Relaxed structures from a DFT study of gaseous Co(NH2)2; name: diamidocobalt

They can include metastable forms and fragments. An ion may have rearranged or come apart. Learned potentials proposed many of the starting structures.

The neutral form of Co(NH2)2 (1 Co, 4 H and 2 N atoms, quartet), relaxed in ωB97X-D3(BJ):
7
pbc="F F F"
Co -0.001 -0.002 0
N -1.521 0.959 -0.306
H -1.666 1.603 -1.069
H -2.357 0.937 0.26
N 1.521 -0.959 0.305
H 2.356 -0.936 -0.261
H 1.668 -1.602 1.07

The cation of Co(NH2)2 (1 Co, 4 H and 2 N atoms, charge +1, quintet), relaxed in ωB97X-D3(BJ):
7
pbc="F F F"
Co 0 0 -0.001
N -1.523 0.945 -0.296
H -1.572 1.928 -0.558
H -2.471 0.582 -0.228
N 1.523 -0.945 0.296
H 2.044 -1.469 -0.404
H 1.999 -1.041 1.19

The anion of Co(NH2)2 (1 Co, 4 H and 2 N atoms, charge -1, triplet), relaxed in ωB97X-D3(BJ):
7
pbc="F F F"
Co 0 0 -0.001
N -1.611 0.925 -0.372
H -1.529 1.8 -0.883
H -2.223 1.114 0.416
N 1.61 -0.925 0.37
H 2.222 -1.118 -0.417
H 1.531 -1.796 0.887
